Relaxed point defects in Al2Zn3Te6 (C2)

Each is one defect in a periodic cell, named by the atoms that it adds and removes. Nearby atoms may have rearranged, and its site needn't be the most stable one. Unless it was free, the lattice is the bulk crystal's, which may come from another functional.

Zn in place of one Te atom (Al10Te29Zn16, charge -4), loosely relaxed in r2SCAN+rVV10:
55
Lattice="-6.7614 8.9905 0.0427 4.0052 8.9905 7.9924 9.5175 2.9968 -8.0778" pbc="T T T"
Al 6.847 5.917 -6.697
Te 8.834 4.321 -6.281
Zn 4.04 8.922 -5.446
Zn 10.569 6.063 -5.251
Te 6.163 7.541 -4.724
Te -0.655 10.492 -4.668
Zn 1.36 6.186 -4.101
Zn 1.354 12.201 -4.006
Zn 8.52 8.993 -3.89
Te 3.394 4.53 -3.479
Zn 10.26 7.505 -3.501
Te 3.431 10.517 -3.377
Zn 5.523 5.938 -2.727
Zn -1.296 8.983 -2.585
Zn 5.514 12.111 -2.589
Zn 5.176 17.782 -2.583
Te 0.677 7.409 -1.887
Te 7.393 10.476 -1.917
Te 7.463 16.491 -1.879
Te 0.606 13.349 -1.815
Al 2.655 15.17 -1.714
Al 2.727 3.023 -1.377
Al 2.713 8.958 -1.358
Al 9.422 11.948 -1.369
Te 4.827 7.548 -0.696
Te -1.938 10.592 -0.612
Te 11.567 10.648 -0.644
Te 4.699 13.64 -0.631
Te -1.804 4.548 -0.532
Te 8.662 13.658 0.507
Te 1.981 4.526 0.597
Te 1.962 10.562 0.607
Te 1.859 16.571 0.617
Te -4.756 7.569 0.67
Al 4.129 11.951 1.235
Al 3.959 17.957 1.22
Al 4.053 5.956 1.29
Al -2.605 8.953 1.384
Te 6.033 16.45 1.728
Te -0.634 7.402 1.849
Te 6.146 10.392 1.783
Te -0.655 13.424 1.88
Zn 8.086 11.992 2.457
Zn 1.335 8.906 2.587
Zn 1.298 15.01 2.598
Te -3.443 10.532 3.312
Te 3.35 13.465 3.323
Te 3.411 7.482 3.362
Zn 5.392 9.151 3.931
Zn -1.448 12.173 4.05
Te 0.637 10.494 4.65
Te 0.657 16.465 4.732
Zn 2.717 11.942 5.42
Te 4.717 10.416 6.122
Al 0.022 14.875 6.778

Zn in place of one Te atom (Al10Te29Zn16, charge +1, atomic moments summing to 0.5 μB), relaxed in r2SCAN+rVV10:
55
Lattice="-6.7614 8.9905 0.0427 4.0052 8.9905 7.9924 9.5175 2.9968 -8.0778" pbc="T T T"
Te 4.703 10.531 -7.407
Al 6.799 5.944 -6.744
Te 8.884 4.456 -6.255
Zn 4.133 8.872 -5.415
Te -0.701 10.478 -4.682
Te 6.152 7.361 -4.596
Zn 1.495 11.807 -4.397
Zn 8.156 9.114 -4.063
Zn 1.36 6.173 -4.048
Te 3.348 4.458 -3.39
Te 3.47 10.487 -3.366
Te 10.102 7.399 -3.33
Zn 5.413 17.936 -2.66
Zn -1.292 8.948 -2.577
Zn 5.549 12.013 -2.628
Zn 5.432 5.78 -2.486
Te 7.429 16.398 -2.016
Te 0.646 7.386 -1.853
Te 7.432 10.386 -1.9
Al 2.647 8.954 -1.358
Al 9.457 11.933 -1.405
Al 2.652 2.931 -1.334
Al 2.635 14.782 -1.213
Zn 0.369 13.583 -1.016
Te 4.814 7.631 -0.662
Te 11.619 10.595 -0.71
Te -1.928 4.582 -0.585
Te -1.92 10.605 -0.622
Te 4.906 13.591 -0.622
Te 1.892 10.686 0.502
Te 8.678 13.585 0.513
Te 1.909 4.589 0.594
Te 1.938 16.617 0.602
Al 4.02 6.013 1.244
Al 4.105 17.936 1.247
Al -2.668 8.92 1.305
Al 4.101 11.942 1.265
Te -0.62 13.517 1.73
Te -0.647 7.383 1.836
Te 6.089 10.356 1.787
Te 6.131 16.399 1.785
Zn 1.254 9.022 2.518
Zn 8.001 11.986 2.487
Zn 1.314 3.015 2.631
Zn 1.346 15.034 2.607
Te 3.302 7.516 3.298
Te -3.379 10.494 3.325
Te 3.359 13.473 3.316
Zn -1.332 12.116 3.92
Zn 5.356 9.153 3.971
Te 0.667 10.501 4.632
Te 0.625 16.492 4.686
Zn 2.737 11.961 5.421
Te 4.648 10.356 6.169
Al -0.07 14.916 6.701

Zn in place of one Te atom (Al10Te29Zn16, charge -3, atomic moments summing to 0.5 μB), loosely relaxed in r2SCAN+rVV10:
55
Lattice="-6.7614 8.9905 0.0427 4.0052 8.9905 7.9924 9.5175 2.9968 -8.0778" pbc="T T T"
Te 4.713 10.517 -7.407
Al 6.864 5.96 -6.67
Te 8.867 4.373 -6.275
Zn 10.771 6.117 -5.389
Zn 4.134 8.866 -5.411
Te 6.308 7.57 -4.662
Te -0.648 10.509 -4.683
Zn 1.379 6.166 -4.069
Zn 1.39 12.219 -4.012
Zn 9.028 9.289 -3.712
Te 3.421 4.51 -3.451
Zn 10.178 7.179 -3.423
Te 3.432 10.498 -3.391
Zn 11.587 9.047 -2.895
Zn 5.548 5.961 -2.739
Zn -1.296 8.969 -2.613
Zn 5.514 12.035 -2.626
Te 7.172 16.555 -2.022
Te 0.67 7.413 -1.881
Te 7.463 10.481 -1.875
Te 0.581 13.309 -1.795
Al 2.612 15.036 -1.468
Al 2.744 2.972 -1.377
Al 2.705 8.964 -1.362
Al 9.433 12.031 -1.307
Te 4.842 7.576 -0.708
Te 11.564 10.642 -0.669
Te -1.945 4.572 -0.59
Te -1.937 10.527 -0.596
Te 4.75 13.583 -0.627
Te 1.969 4.565 0.521
Te 1.941 10.61 0.571
Te 8.656 13.725 0.552
Te 1.88 16.56 0.667
Al 4.057 5.974 1.248
Al 4.015 17.953 1.244
Al 4.116 11.931 1.263
Al -2.616 8.841 1.36
Te 6.133 10.379 1.808
Te 6.077 16.431 1.77
Te -0.579 7.349 1.87
Te -0.678 13.422 1.862
Zn 1.297 8.997 2.543
Zn 8.071 11.998 2.459
Zn 1.284 14.968 2.628
Te 3.371 7.547 3.279
Te -3.412 10.447 3.28
Te 3.362 13.46 3.333
Zn 5.402 9.141 3.972
Zn -1.493 12.177 4.031
Te 0.614 10.531 4.658
Te 0.628 16.446 4.73
Zn 2.718 11.947 5.424
Te 4.705 10.407 6.147
Al -0.178 14.827 6.714

Al in place of one Te atom (Al11Te29Zn15, charge +1), relaxed in r2SCAN+rVV10:
55
Lattice="-6.7614 8.9905 0.0427 4.0052 8.9905 7.9924 9.5175 2.9968 -8.0778" pbc="T T T"
Te 4.708 10.524 -7.396
Al 6.802 5.971 -6.734
Te 8.897 4.484 -6.283
Zn 4.186 8.867 -5.38
Te -0.706 10.523 -4.677
Te 6.141 7.293 -4.541
Zn 1.503 11.835 -4.437
Zn 1.345 6.22 -4.082
Zn 8.135 9.053 -4.053
Te 3.285 4.468 -3.433
Te 3.484 10.537 -3.378
Te 10.098 7.364 -3.295
Zn 5.379 17.942 -2.673
Zn -1.294 8.994 -2.574
Zn 5.573 12.048 -2.612
Zn 5.464 5.507 -2.383
Te 7.436 16.443 -2.059
Te 0.638 7.42 -1.871
Te 7.441 10.395 -1.914
Al 2.623 2.952 -1.366
Al 2.653 8.975 -1.405
Al 9.459 11.947 -1.42
Al 2.7 14.732 -1.098
Al 0.442 13.414 -0.904
Te 4.799 7.612 -0.738
Te 11.631 10.626 -0.732
Te -1.927 4.598 -0.594
Te -1.95 10.628 -0.611
Te 5.024 13.628 -0.584
Te 1.873 10.754 0.44
Te 8.699 13.598 0.502
Te 1.901 4.598 0.584
Te 1.978 16.675 0.601
Al 3.992 6.059 1.191
Al 4.122 11.973 1.238
Al -2.674 8.917 1.306
Al 4.128 17.998 1.255
Te -0.605 13.6 1.737
Te -0.659 7.378 1.848
Te 6.07 10.337 1.763
Te 6.151 16.459 1.778
Zn 1.223 9.039 2.507
Zn 7.97 11.989 2.457
Zn 1.318 3.035 2.637
Zn 1.386 15.114 2.6
Te 3.281 7.535 3.27
Te -3.37 10.51 3.315
Te 3.355 13.498 3.286
Zn -1.328 12.113 3.913
Zn 5.343 9.161 3.961
Te 0.678 10.527 4.616
Te 0.631 16.527 4.688
Zn 2.751 11.998 5.401
Te 4.631 10.359 6.159
Al -0.06 14.936 6.693

Al in place of one Te atom (Al11Te29Zn15, charge +3), relaxed in r2SCAN+rVV10:
55
Lattice="-6.7614 8.9905 0.0427 4.0052 8.9905 7.9924 9.5175 2.9968 -8.0778" pbc="T T T"
Al 6.783 5.937 -6.822
Te 8.879 4.469 -6.337
Zn 4.102 9.011 -5.537
Te 6.16 7.505 -4.758
Te -0.681 10.427 -4.768
Zn 1.506 11.762 -4.547
Zn 1.391 6.23 -4.072
Zn 8.199 9.144 -4.033
Te 3.374 4.444 -3.445
Te 3.473 10.528 -3.398
Te 10.012 7.297 -3.311
Zn 4.978 6.305 -2.811
Zn -1.191 8.98 -2.626
Zn 5.564 12.021 -2.623
Zn 5.367 17.832 -2.633
Te 7.437 10.398 -1.892
Te 7.451 16.424 -1.944
Te 0.691 7.395 -1.839
Al 2.677 8.979 -1.421
Al 9.476 11.922 -1.384
Al 2.708 3.012 -1.327
Al 2.422 14.632 -1.208
Te 11.632 10.561 -0.739
Te -1.76 10.73 -0.671
Te 4.796 13.623 -0.67
Te -1.908 4.625 -0.59
Te 4.864 7.675 -0.641
Al 0.48 12.647 -0.378
Te 8.642 13.595 0.48
Te 1.918 4.606 0.602
Te -4.742 7.686 0.604
Te 2.012 10.605 0.632
Te 1.873 16.55 0.554
Al 4.005 6.021 1.241
Al 4.087 17.866 1.158
Al 4.205 12.02 1.307
Al -2.565 8.975 1.363
Te -0.595 7.369 1.834
Te 6.115 10.358 1.784
Te 6.159 16.414 1.751
Te -0.619 13.548 1.929
Zn 8.064 11.961 2.421
Zn 1.294 2.996 2.622
Zn 1.251 8.919 2.711
Zn 1.421 15.095 2.663
Te 3.356 7.47 3.348
Te -3.36 10.524 3.343
Te 3.405 13.514 3.336
Zn 5.398 9.174 3.983
Zn -1.326 12.056 4.071
Te 0.73 10.518 4.695
Te 0.684 16.558 4.707
Zn 2.813 12.01 5.444
Te 4.732 10.405 6.169
Al -0.041 14.967 6.698

Al in place of one Te atom (Al11Te29Zn15, charge -3), relaxed in r2SCAN+rVV10:
55
Lattice="-6.7614 8.9905 0.0427 4.0052 8.9905 7.9924 9.5175 2.9968 -8.0778" pbc="T T T"
Al 6.829 5.914 -6.707
Te 8.835 4.344 -6.273
Zn 4.028 8.92 -5.446
Zn 10.633 6.091 -5.327
Te 6.132 7.519 -4.72
Te -0.66 10.483 -4.675
Zn 1.358 6.164 -4.069
Zn 8.437 9.044 -3.956
Zn 1.356 12.199 -4.012
Al 10.178 7.474 -3.454
Te 3.396 4.507 -3.446
Te 3.412 10.505 -3.38
Zn 5.513 5.946 -2.694
Zn -1.295 8.977 -2.592
Zn 5.494 12.062 -2.617
Zn 5.225 17.773 -2.611
Te 0.665 7.406 -1.878
Te 7.384 10.449 -1.92
Te 7.462 16.456 -1.877
Te 0.589 13.322 -1.803
Al 2.64 15.046 -1.533
Al 2.707 2.985 -1.374
Al 2.701 8.951 -1.354
Al 9.42 11.924 -1.367
Te 4.827 7.562 -0.68
Te 11.576 10.618 -0.664
Te -1.851 4.549 -0.553
Te -1.949 10.577 -0.61
Te 4.736 13.59 -0.616
Te 8.659 13.618 0.525
Te 1.96 4.54 0.568
Te 1.944 10.553 0.61
Te 1.86 16.553 0.627
Te -4.796 7.563 0.661
Al 3.98 17.947 1.227
Al 4.049 5.949 1.282
Al 4.1 11.923 1.262
Al -2.648 8.944 1.37
Te -0.653 7.413 1.834
Te 6.121 10.375 1.792
Te 6.034 16.422 1.757
Te -0.67 13.406 1.877
Zn 8.062 11.968 2.484
Zn 1.321 8.908 2.595
Zn 1.288 14.972 2.606
Te -3.45 10.521 3.313
Te 3.348 13.453 3.33
Te 3.39 7.463 3.359
Zn 5.38 9.127 3.945
Zn -1.44 12.148 4.045
Te 0.635 10.48 4.66
Te 0.653 16.458 4.715
Zn 2.714 11.935 5.419
Te 4.695 10.39 6.132
Al -0.008 14.889 6.762

Al in place of one Te atom (Al11Te29Zn15, charge +2, atomic moments summing to 0.4 μB), relaxed in r2SCAN+rVV10:
55
Lattice="-6.7614 8.9905 0.0427 4.0052 8.9905 7.9924 9.5175 2.9968 -8.0778" pbc="T T T"
Al 6.792 5.946 -6.752
Te 8.891 4.464 -6.305
Zn 4.161 8.867 -5.415
Te -0.707 10.479 -4.73
Te 6.168 7.33 -4.57
Zn 1.515 11.768 -4.499
Zn 1.402 6.221 -4.06
Zn 8.148 9.121 -4.073
Te 3.377 4.48 -3.41
Te 3.49 10.508 -3.396
Te 10.069 7.379 -3.331
Zn 5.386 17.938 -2.67
Zn -1.25 8.993 -2.597
Zn 5.563 12.03 -2.648
Zn 5.485 5.718 -2.44
Te 7.432 16.442 -2.032
Te 0.66 7.408 -1.856
Te 7.431 10.399 -1.914
Al 2.643 2.974 -1.362
Al 2.666 8.972 -1.417
Al 9.46 11.939 -1.411
Al 2.581 14.77 -1.194
Te 4.837 7.633 -0.675
Te 11.626 10.606 -0.729
Al 0.284 13.146 -0.745
Te 4.88 13.628 -0.658
Te -1.933 4.596 -0.585
Te -1.883 10.685 -0.648
Te 1.89 10.756 0.454
Te 8.665 13.6 0.488
Te 1.906 4.606 0.586
Te 1.916 16.626 0.589
Te -4.783 7.555 0.677
Al 3.982 6.059 1.234
Al 4.117 17.932 1.211
Al -2.64 8.948 1.31
Al 4.124 12.007 1.262
Te -0.638 7.392 1.814
Te 6.071 10.371 1.766
Te -0.626 13.594 1.828
Te 6.154 16.413 1.759
Zn 1.214 9.047 2.531
Zn 7.99 11.998 2.453
Zn 1.297 3.024 2.618
Zn 1.41 15.105 2.646
Te 3.283 7.554 3.291
Te -3.381 10.518 3.31
Te 3.391 13.51 3.325
Zn 5.353 9.184 3.964
Zn -1.343 12.073 3.973
Te 0.69 10.526 4.639
Te 0.644 16.551 4.701
Zn 2.767 11.991 5.427
Te 4.663 10.365 6.173
Al -0.058 14.944 6.694

Al in place of one Te atom (Al11Te29Zn15, charge -2, atomic moments summing to 0.3 μB), loosely relaxed in r2SCAN+rVV10:
55
Lattice="-6.7614 8.9905 0.0427 4.0052 8.9905 7.9924 9.5175 2.9968 -8.0778" pbc="T T T"
Te 4.585 10.659 -7.417
Al 6.995 6.171 -6.877
Te 8.827 4.378 -6.165
Zn 10.784 5.912 -5.485
Zn 4.069 8.998 -5.452
Te 6.073 7.48 -4.653
Te -0.667 10.485 -4.654
Zn 8.072 9.138 -4.058
Zn 1.376 12.142 -3.973
Te 3.375 4.466 -3.366
Te 10.149 7.507 -3.433
Te 3.393 10.467 -3.327
Zn 5.481 11.97 -2.667
Zn 5.435 5.969 -2.612
Zn -1.361 8.914 -2.622
Zn 5.503 17.937 -2.616
Te 0.595 7.345 -1.854
Te 7.442 10.441 -1.891
Te 0.64 13.408 -1.806
Te 7.471 16.457 -1.841
Al 9.456 12.02 -1.36
Al 2.678 14.961 -1.35
Al 2.655 2.88 -1.347
Al 2.629 8.897 -1.32
Te 11.571 10.578 -0.685
Te 4.839 13.607 -0.698
Te 4.772 7.544 -0.597
Te -1.936 10.55 -0.602
Al -1.728 4.807 -0.543
Te 1.87 4.533 0.583
Te 1.897 10.552 0.599
Te 8.778 13.633 0.59
Te 1.914 16.579 0.597
Al 4.054 11.959 1.214
Al 4.015 5.885 1.317
Al -2.758 8.932 1.333
Al 4.066 17.941 1.29
Te 6.09 10.428 1.724
Te -0.723 7.369 1.826
Te 6.102 16.413 1.819
Te -0.677 13.386 1.881
Zn 8.047 11.99 2.49
Zn 1.197 8.974 2.638
Zn 1.292 14.958 2.612
Te 3.311 7.485 3.316
Te 3.351 13.433 3.27
Te -3.353 10.526 3.376
Zn 5.386 9.171 3.888
Zn 5.332 15.108 3.938
Zn -1.302 12.178 4.117
Te 0.57 16.494 4.625
Te 0.745 10.554 4.717
Zn 2.823 12.236 5.682
Te 4.661 10.352 6.074
Al 0.13 14.922 6.835

Al in place of one Zn atom (Al21Te60Zn29, charge +1), relaxed in r2SCAN+rVV10:
110
Lattice="13.5227 -5.9937 -0.0854 9.5175 8.9905 -8.0778 1.2491 2.9968 16.0275" pbc="T T T"
Te 18.183 4.595 -7.54
Te 11.436 7.604 -7.5
Zn 17.524 3.018 -5.539
Zn 10.819 5.965 -5.541
Te 19.625 1.499 -4.788
Te 12.873 4.501 -4.75
Zn 14.898 0.173 -4.109
Al 21.658 3.124 -4.147
Zn 8.141 3.162 -4.068
Zn 14.886 6.182 -4.116
Te 16.929 -1.482 -3.454
Te 10.161 1.502 -3.407
Te 16.901 4.501 -3.445
Te 10.173 7.501 -3.412
Zn 18.994 -0.042 -2.653
Zn 12.228 2.981 -2.67
Zn 18.955 5.989 -2.729
Te 20.944 4.401 -1.986
Te 14.173 1.407 -1.936
Te 7.427 4.391 -1.885
Te 14.18 7.396 -1.928
Al 16.218 -3.042 -1.409
Al 9.447 -0.049 -1.363
Al 16.197 2.943 -1.396
Al 9.431 5.936 -1.327
Te 11.612 -1.405 -0.668
Te 18.36 1.603 -0.705
Te 11.605 4.611 -0.684
Te 4.854 1.609 -0.639
Te 15.429 -1.396 0.507
Te 15.433 4.601 0.509
Te 8.676 1.601 0.551
Te 8.67 7.604 0.561
Al 10.791 -3.03 1.236
Al 17.591 -0.051 1.217
Al 10.828 2.954 1.242
Al 17.587 5.949 1.206
Al 4.082 -0.049 1.269
Al 10.837 8.942 1.257
Te 12.866 1.416 1.746
Te 19.626 4.409 1.701
Te 12.867 -4.586 1.775
Te 6.11 -1.594 1.79
Te 6.107 4.408 1.799
Te 12.866 7.399 1.755
Zn 14.849 -2.989 2.521
Zn 8.038 -0.012 2.544
Zn 14.801 2.991 2.508
Zn 21.559 5.979 2.468
Zn 14.8 8.977 2.504
Zn 8.044 5.983 2.56
Te 16.878 1.51 3.24
Te 16.877 7.5 3.244
Te 10.122 -1.492 3.286
Te 3.378 1.507 3.317
Te 10.122 4.503 3.282
Te 10.12 10.503 3.284
Zn 12.139 0.201 3.924
Zn 18.913 3.167 3.877
Zn 12.149 6.164 3.93
Zn 5.394 3.19 3.984
Te 14.166 -1.478 4.581
Te 7.408 1.509 4.624
Te 14.167 4.504 4.587
Te 7.41 7.508 4.631
Zn 16.264 -0.01 5.323
Zn 16.244 5.976 5.324
Zn 2.766 0.021 5.411
Zn 9.488 2.985 5.365
Zn 9.494 8.97 5.36
Te 11.427 1.41 6.107
Te 18.19 4.401 6.052
Te 11.429 7.397 6.107
Te 4.668 4.405 6.163
Al 13.496 -3.026 6.628
Al 13.458 2.952 6.626
Al 20.215 5.943 6.564
Al 13.458 8.94 6.611
Al 6.697 -0.042 6.665
Al 6.7 5.95 6.668
Te 15.612 1.598 7.312
Te 22.382 4.609 7.262
Te 15.615 7.599 7.313
Te 8.856 -1.403 7.355
Te 2.1 1.602 7.408
Te 8.855 4.604 7.357
Te 12.674 -1.407 8.536
Te 19.445 1.612 8.506
Te 12.679 4.598 8.543
Te 5.92 1.596 8.583
Al 14.839 -0.049 9.229
Al 14.833 5.949 9.223
Al 8.098 8.932 9.236
Al 8.078 2.947 9.268
Te 16.874 4.406 9.746
Te 10.113 1.409 9.788
Te 3.35 4.408 9.841
Te 10.115 7.398 9.787
Zn 12.052 2.982 10.537
Zn 5.297 5.979 10.582
Te 14.126 1.502 11.269
Te 7.369 4.501 11.309
Zn 9.385 0.18 11.96
Zn 2.63 3.174 12.015
Te 11.411 -1.482 12.618
Te 4.654 1.513 12.66
Zn 13.488 -0.01 13.351
Zn 6.732 2.987 13.394
Te 15.431 -1.577 14.107
Te 8.671 1.408 14.14

Zn in place of one Al atom (Al19Te60Zn31, charge -1), relaxed in r2SCAN+rVV10:
110
Lattice="13.5227 -5.9937 -0.0854 9.5175 8.9905 -8.0778 1.2491 2.9968 16.0275" pbc="T T T"
Te 18.192 4.598 -7.518
Te 11.435 7.59 -7.483
Zn 17.564 2.976 -5.525
Zn 10.788 5.987 -5.476
Te 19.644 1.498 -4.802
Te 12.865 4.495 -4.759
Zn 14.902 0.176 -4.105
Zn 8.141 3.172 -4.063
Zn 21.649 3.215 -4.123
Zn 14.889 6.165 -4.108
Te 16.912 4.505 -3.457
Te 16.926 -1.487 -3.45
Te 10.162 1.503 -3.407
Te 10.165 7.515 -3.408
Zn 19.001 -0.009 -2.714
Zn 12.24 2.979 -2.669
Zn 19.036 5.935 -2.707
Zn 12.237 8.994 -2.61
Te 20.928 4.373 -1.954
Te 14.189 1.411 -1.928
Te 7.425 4.409 -1.888
Te 14.19 7.394 -1.934
Al 16.213 -3.04 -1.409
Al 9.453 -0.047 -1.361
Al 16.223 2.953 -1.412
Al 9.45 5.964 -1.375
Te 11.603 -1.398 -0.67
Te 18.375 1.603 -0.716
Te 11.601 4.601 -0.684
Te 4.841 1.596 -0.634
Te 15.439 -1.401 0.502
Te 15.447 4.599 0.506
Te 8.677 1.599 0.557
Te 8.69 7.6 0.55
Al 17.585 -0.044 1.195
Al 10.833 2.956 1.24
Al 17.608 5.947 1.192
Al 10.864 8.961 1.208
Al 10.835 -3.046 1.258
Al 4.064 -0.038 1.302
Te 12.865 1.426 1.748
Te 19.643 4.421 1.722
Te 12.868 -4.584 1.752
Te 6.098 -1.586 1.798
Te 6.102 4.414 1.803
Te 12.87 7.385 1.77
Zn 14.786 -2.979 2.528
Zn 14.816 2.987 2.501
Zn 8.05 5.991 2.536
Zn 14.8 8.971 2.501
Zn 8.049 -0.023 2.558
Te 16.887 1.503 3.243
Te 16.883 7.496 3.238
Te 10.125 -1.493 3.292
Te 3.341 1.5 3.336
Te 10.118 4.502 3.284
Te 10.118 10.487 3.272
Zn 12.196 0.154 3.924
Zn 18.907 3.174 3.877
Zn 12.156 6.156 3.937
Zn 5.365 3.173 3.97
Te 14.153 -1.505 4.595
Te 7.401 1.509 4.63
Te 14.174 4.492 4.595
Te 7.409 7.501 4.627
Zn 16.202 -0.047 5.305
Zn 16.249 5.973 5.323
Zn 9.492 2.973 5.365
Zn 9.491 8.976 5.354
Te 11.433 1.401 6.095
Te 4.659 4.407 6.148
Te 18.195 4.404 6.064
Te 11.431 7.4 6.109
Al 13.464 2.928 6.632
Al 20.218 5.953 6.591
Al 13.458 8.945 6.625
Zn 13.435 -3.066 6.653
Al 6.699 -0.055 6.673
Al 6.688 5.942 6.66
Te 8.856 -1.4 7.348
Te 15.61 1.582 7.319
Te 22.37 4.589 7.27
Te 15.612 7.592 7.315
Te 2.102 1.613 7.419
Te 8.845 4.594 7.356
Te 12.665 -1.37 8.549
Te 19.443 1.595 8.496
Te 12.683 4.589 8.543
Te 5.921 1.601 8.588
Al 14.796 -0.071 9.234
Al 14.835 5.941 9.233
Al 8.076 2.945 9.281
Al 8.069 8.94 9.277
Te 16.87 4.403 9.745
Te 10.113 1.411 9.784
Te 3.342 4.411 9.833
Te 10.108 7.401 9.788
Zn 12.076 -2.966 10.511
Zn 12.061 2.972 10.543
Zn 5.277 5.979 10.582
Te 14.139 1.511 11.283
Te 7.361 4.507 11.317
Zn 9.398 0.17 11.958
Zn 2.617 3.166 11.995
Te 11.413 -1.494 12.632
Te 4.651 1.508 12.662
Zn 13.487 -0.009 13.356
Zn 6.727 2.985 13.398
Te 15.436 -1.585 14.09
Te 8.674 1.41 14.134
